Relaxed structures from a DFT study of Al(N(CH3)2)2I adsorbed on Al/Sc-terminated Al3Sc(111)

They can include metastable forms and reference structures, such as a clean host or a free molecule. Learned potentials proposed many of the starting structures, and made any amorphous part.

A slab (Al49C4H12IN2Sc16), relaxed in rev-vdW-DF2 with the first 32 atoms held:
84
Lattice="11.5808 0 0 -5.7904 10.0292 0 0 0 25" pbc="T T F"
Sc 0 0 6
Al 2.895 0 6
Sc 5.79 0 6
Al 8.686 0 6
Al -1.448 2.507 6
Al 1.448 2.507 6
Al 4.343 2.507 6
Al 7.238 2.507 6
Sc -2.895 5.015 6
Al 0 5.015 6
Sc 2.895 5.015 6
Al 5.79 5.015 6
Al -4.343 7.522 6
Al -1.448 7.522 6
Al 1.448 7.522 6
Al 4.343 7.522 6
Al 1.448 0.836 8.364
Al 4.343 0.836 8.364
Al 7.238 0.836 8.364
Al 10.133 0.836 8.364
Sc 0 3.343 8.364
Al 2.895 3.343 8.364
Sc 5.79 3.343 8.364
Al 8.686 3.343 8.364
Al -1.448 5.85 8.364
Al 1.448 5.85 8.364
Al 4.343 5.85 8.364
Al 7.238 5.85 8.364
Sc -2.895 8.358 8.364
Al 0 8.358 8.364
Sc 2.895 8.358 8.364
Al 5.79 8.358 8.364
Sc 2.907 1.684 10.741
Al 5.802 1.694 10.744
Sc 8.687 1.666 10.706
Al -1.412 4.16 10.74
Al 7.229 4.165 10.729
Al -2.901 6.727 10.748
Sc -0.011 6.692 10.706
Al 0 1.701 10.756
Al 1.427 4.179 10.775
Al 4.352 4.175 10.821
Al 2.895 6.685 10.795
Sc 5.795 6.669 10.774
Al -4.319 9.181 10.759
Al -1.476 9.19 10.769
Al 1.475 9.173 10.765
Al 4.306 9.165 10.767
Sc -2.881 5.026 13
Sc 5.78 10.022 13.05
Sc 5.782 0.028 13.06
Al 1.364 2.48 13.15
Al 7.221 2.544 13.121
Al -1.443 2.52 13.233
Al 4.349 2.549 13.216
Al -0.061 4.986 13.162
Al -4.257 7.567 13.204
Al 1.427 7.593 13.189
Al 4.274 7.556 13.182
Sc 2.83 5.015 13.262
Al -1.446 7.544 13.264
Al -2.905 10.021 13.255
Al 2.878 10.024 13.255
Al 5.858 5.099 13.569
Al 4.272 3.904 15.567
N 2.653 4.89 15.672
N 5.892 4.972 15.667
H 1.62 3.015 15.835
H 7.111 3.216 15.819
H 7.999 4.771 15.935
H 3.208 6.941 15.914
H 5.143 6.962 15.863
H 0.585 4.461 15.966
C 1.574 4.041 16.23
C 7.063 4.242 16.208
H 1.505 6.582 16.229
C 5.864 6.289 16.342
H 6.858 6.765 16.267
C 2.535 6.196 16.35
I 4.412 1.932 17.206
H 1.648 3.981 17.332
H 7.007 4.186 17.309
H 2.737 6.114 17.436
H 5.61 6.183 17.412

A slab (Al49C4H12IN2Sc16), relaxed in rev-vdW-DF2 with the first 32 atoms held:
84
Lattice="11.5808 0 0 -5.7904 10.0292 0 0 0 25" pbc="T T F"
Sc 0 0 6
Al 2.895 0 6
Sc 5.79 0 6
Al 8.686 0 6
Al -1.448 2.507 6
Al 1.448 2.507 6
Al 4.343 2.507 6
Al 7.238 2.507 6
Sc -2.895 5.015 6
Al 0 5.015 6
Sc 2.895 5.015 6
Al 5.79 5.015 6
Al -4.343 7.522 6
Al -1.448 7.522 6
Al 1.448 7.522 6
Al 4.343 7.522 6
Al 1.448 0.836 8.364
Al 4.343 0.836 8.364
Al 7.238 0.836 8.364
Al 10.133 0.836 8.364
Sc 0 3.343 8.364
Al 2.895 3.343 8.364
Sc 5.79 3.343 8.364
Al 8.686 3.343 8.364
Al -1.448 5.85 8.364
Al 1.448 5.85 8.364
Al 4.343 5.85 8.364
Al 7.238 5.85 8.364
Sc -2.895 8.358 8.364
Al 0 8.358 8.364
Sc 2.895 8.358 8.364
Al 5.79 8.358 8.364
Sc 2.893 1.667 10.719
Al -1.423 4.175 10.738
Al 7.21 4.163 10.737
Al -2.898 6.729 10.744
Sc -0.004 6.687 10.717
Sc 5.79 6.682 10.714
Al 0.004 1.67 10.789
Al 5.792 1.689 10.752
Sc 8.7 1.689 10.784
Al 1.407 4.155 10.764
Al 4.372 4.151 10.767
Al 2.885 6.707 10.76
Al -4.341 9.184 10.775
Al -1.482 9.173 10.767
Al 1.464 9.179 10.753
Al 4.323 9.199 10.823
Sc 2.874 4.984 13.046
Sc 8.67 5.01 13.004
Al 7.164 2.526 13.137
Al 4.272 7.444 13.143
Al -4.264 7.491 13.146
Sc 0.005 10.018 13.063
Al 1.403 2.509 13.164
Al -0.036 5.002 13.193
Al 5.766 4.981 13.247
Al -2.846 9.964 13.18
Al 2.892 9.969 13.245
Al 4.343 2.503 13.273
Al -1.45 7.514 13.265
Al 1.458 7.519 13.251
Sc 5.809 9.961 13.27
Al -1.409 2.585 13.588
Al 9.895 0.552 15.585
N 5.812 9.737 15.649
N 9.928 2.491 15.677
H 7.788 2.551 15.771
H 4.793 7.853 15.801
H 1.446 1.283 15.887
H 8.599 4.147 15.898
H 6.573 7.761 15.911
H 0.419 2.932 15.954
C 8.663 3.077 16.179
C 5.687 8.363 16.191
H -3.722 9.684 16.197
C 1.188 0.311 16.323
H -0.684 4.266 16.329
C -0.554 3.172 16.399
H 8.614 3.006 17.279
H 5.609 8.378 17.295
I 2.471 9.674 17.343
H 1.014 0.436 17.41
H -0.549 2.888 17.466

A slab (Al49C4H12IN2Sc16), relaxed in rev-vdW-DF2 with the first 32 atoms held:
84
Lattice="11.5808 0 0 -5.7904 10.0292 0 0 0 25" pbc="T T F"
Sc 0 0 6
Al 2.895 0 6
Sc 5.79 0 6
Al 8.686 0 6
Al -1.448 2.507 6
Al 1.448 2.507 6
Al 4.343 2.507 6
Al 7.238 2.507 6
Sc -2.895 5.015 6
Al 0 5.015 6
Sc 2.895 5.015 6
Al 5.79 5.015 6
Al -4.343 7.522 6
Al -1.448 7.522 6
Al 1.448 7.522 6
Al 4.343 7.522 6
Al 1.448 0.836 8.364
Al 4.343 0.836 8.364
Al 7.238 0.836 8.364
Al 10.133 0.836 8.364
Sc 0 3.343 8.364
Al 2.895 3.343 8.364
Sc 5.79 3.343 8.364
Al 8.686 3.343 8.364
Al -1.448 5.85 8.364
Al 1.448 5.85 8.364
Al 4.343 5.85 8.364
Al 7.238 5.85 8.364
Sc -2.895 8.358 8.364
Al 0 8.358 8.364
Sc 2.895 8.358 8.364
Al 5.79 8.358 8.364
Sc 8.672 1.679 10.693
Al -1.435 4.175 10.745
Al 1.428 4.187 10.729
Al -2.909 6.717 10.748
Sc 0.001 6.678 10.718
Sc 5.775 6.68 10.709
Al -0.014 1.7 10.793
Sc 2.868 1.667 10.756
Al 5.777 1.679 10.796
Al 4.355 4.162 10.753
Al 7.185 4.156 10.765
Al 2.893 6.737 10.756
Al -4.354 9.177 10.758
Al -1.465 9.174 10.819
Al 1.445 9.197 10.789
Al 4.311 9.19 10.789
Sc 2.904 5.046 13.031
Sc 8.676 5.024 13.037
Al 10.091 2.57 13.149
Al -4.319 7.537 13.147
Al -2.864 9.995 13.131
Sc 0.012 0.025 13.169
Al 1.465 2.624 13.209
Al 4.353 2.586 13.175
Al 7.227 2.557 13.214
Al 0.006 4.967 13.228
Al -1.384 7.418 13.214
Al 1.511 7.533 13.173
Al 2.911 10.013 13.181
Sc 5.795 0.006 13.293
Al 5.785 5.007 13.255
Al 4.333 7.536 13.253
Al -1.628 8.941 15.368
I 0.916 1.184 15.675
N -0.101 10.027 15.674
H -3.657 6.868 15.845
H 4.581 1.805 15.91
H 1.164 8.338 15.977
H 6.347 1.988 16.083
H 1.966 9.914 16.196
C 5.49 1.32 16.296
C 1.022 9.36 16.36
C -3.564 7.359 16.827
N -2.477 8.319 16.826
H 7.04 7.836 17.054
H 5.396 1.239 17.396
H 0.848 9.3 17.452
H -3.393 6.569 17.585
C -2.272 8.883 18.15
H -1.428 9.585 18.159
H -3.169 9.43 18.505
H -2.058 8.088 18.891

A slab (Al49C4H12IN2Sc16), relaxed in rev-vdW-DF2 with the first 32 atoms held:
84
Lattice="11.5808 0 0 -5.7904 10.0292 0 0 0 25" pbc="T T F"
Sc 0 0 6
Al 2.895 0 6
Sc 5.79 0 6
Al 8.686 0 6
Al -1.448 2.507 6
Al 1.448 2.507 6
Al 4.343 2.507 6
Al 7.238 2.507 6
Sc -2.895 5.015 6
Al 0 5.015 6
Sc 2.895 5.015 6
Al 5.79 5.015 6
Al -4.343 7.522 6
Al -1.448 7.522 6
Al 1.448 7.522 6
Al 4.343 7.522 6
Al 1.448 0.836 8.364
Al 4.343 0.836 8.364
Al 7.238 0.836 8.364
Al 10.133 0.836 8.364
Sc 0 3.343 8.364
Al 2.895 3.343 8.364
Sc 5.79 3.343 8.364
Al 8.686 3.343 8.364
Al -1.448 5.85 8.364
Al 1.448 5.85 8.364
Al 4.343 5.85 8.364
Al 7.238 5.85 8.364
Sc -2.895 8.358 8.364
Al 0 8.358 8.364
Sc 2.895 8.358 8.364
Al 5.79 8.358 8.364
Al -0.017 1.687 10.729
Sc 8.672 1.675 10.71
Al -1.441 4.159 10.742
Sc -0.007 6.671 10.738
Sc 5.795 6.693 10.707
Al -4.315 9.18 10.745
Al 4.296 9.169 10.746
Sc 2.87 1.675 10.773
Al 5.775 1.717 10.767
Al 1.422 4.17 10.832
Al 4.331 4.186 10.79
Al 7.194 4.164 10.771
Al -2.891 6.714 10.769
Al 2.899 6.702 10.774
Al -1.479 9.178 10.762
Al 1.459 9.184 10.75
Sc 5.786 10.011 13.001
Sc 5.784 0.016 13.052
Al -1.4 2.513 13.118
Sc -2.873 5.009 13.057
Al 1.469 7.615 13.136
Al 4.402 2.562 13.172
Al 0.016 4.992 13.223
Al 5.849 4.998 13.186
Al 4.345 7.585 13.173
Al -2.916 9.93 13.202
Al 2.888 10.021 13.235
Al 7.24 2.517 13.267
Sc 2.92 5.072 13.266
Al -4.323 7.517 13.255
Al -1.454 7.525 13.264
Al 1.479 2.393 13.585
Al 1.238 4.383 15.575
N 1.359 2.446 15.678
N 2.902 5.294 15.672
H -0.77 2.265 15.827
H 1.793 7.126 15.83
H 0.134 0.721 15.944
H 3.457 2.099 15.868
H 4.401 3.789 15.912
H 3.562 7.301 15.965
C 0.142 1.795 16.218
H 4.941 5.444 16.226
C 2.705 6.654 16.228
H 2.431 0.713 16.275
C 4.093 4.745 16.349
C 2.515 1.811 16.35
I -0.524 5.241 17.234
H 0.12 1.871 17.318
H 2.613 6.621 17.33
H 2.555 2.084 17.419
H 3.922 4.611 17.435

A slab (Al49C4H12IN2Sc16), relaxed in rev-vdW-DF2 with the first 32 atoms held:
84
Lattice="11.5808 0 0 -5.7904 10.0292 0 0 0 25" pbc="T T F"
Sc 0 0 6
Al 2.895 0 6
Sc 5.79 0 6
Al 8.686 0 6
Al -1.448 2.507 6
Al 1.448 2.507 6
Al 4.343 2.507 6
Al 7.238 2.507 6
Sc -2.895 5.015 6
Al 0 5.015 6
Sc 2.895 5.015 6
Al 5.79 5.015 6
Al -4.343 7.522 6
Al -1.448 7.522 6
Al 1.448 7.522 6
Al 4.343 7.522 6
Al 1.448 0.836 8.364
Al 4.343 0.836 8.364
Al 7.238 0.836 8.364
Al 10.133 0.836 8.364
Sc 0 3.343 8.364
Al 2.895 3.343 8.364
Sc 5.79 3.343 8.364
Al 8.686 3.343 8.364
Al -1.448 5.85 8.364
Al 1.448 5.85 8.364
Al 4.343 5.85 8.364
Al 7.238 5.85 8.364
Sc -2.895 8.358 8.364
Al 0 8.358 8.364
Sc 2.895 8.358 8.364
Al 5.79 8.358 8.364
Al 5.789 1.688 10.744
Sc 8.68 1.669 10.702
Sc -0.006 6.696 10.711
Sc 5.788 6.671 10.707
Al -1.448 9.181 10.721
Al -0.012 1.69 10.771
Sc 2.879 1.655 10.761
Al -1.404 4.161 10.765
Al 1.45 4.197 10.765
Al 7.215 4.153 10.751
Al -2.897 6.709 10.754
Al 2.893 6.692 10.788
Al -4.326 9.172 10.789
Al 1.493 9.167 10.754
Al 4.334 9.185 10.779
Al 4.367 4.15 10.853
Sc -2.89 5.006 13.041
Sc 0.024 10.024 13.028
Al 1.38 2.615 13.085
Al -4.298 7.482 13.143
Al 4.325 7.578 13.135
Sc 0.024 0.013 13.171
Al 4.29 2.419 13.232
Al -1.457 2.534 13.21
Al 7.217 2.522 13.169
Al -0.036 5.009 13.213
Al 1.461 7.575 13.205
Al -2.8 9.936 13.19
Al 2.892 10.017 13.237
Sc 2.905 5.04 13.286
Al 5.838 5.059 13.269
Al -1.448 7.527 13.252
Al 4.499 3.949 15.396
I 1.458 0.359 15.646
N 3.007 5.088 15.672
H 6.523 1.893 15.873
H 4.211 6.835 15.901
H 1.631 3.486 15.968
H 2.459 7.114 16.072
H 0.931 5.116 16.16
C 1.832 4.499 16.343
C 3.277 6.4 16.289
C 6.317 2.264 16.889
N 5.275 3.273 16.872
H 7.268 2.659 17.3
H 1.981 4.439 17.439
H 3.365 6.317 17.39
H 6.021 1.396 17.512
C 4.942 3.714 18.216
H 4.147 4.47 18.202
H 5.82 4.156 18.729
H 4.592 2.867 18.839
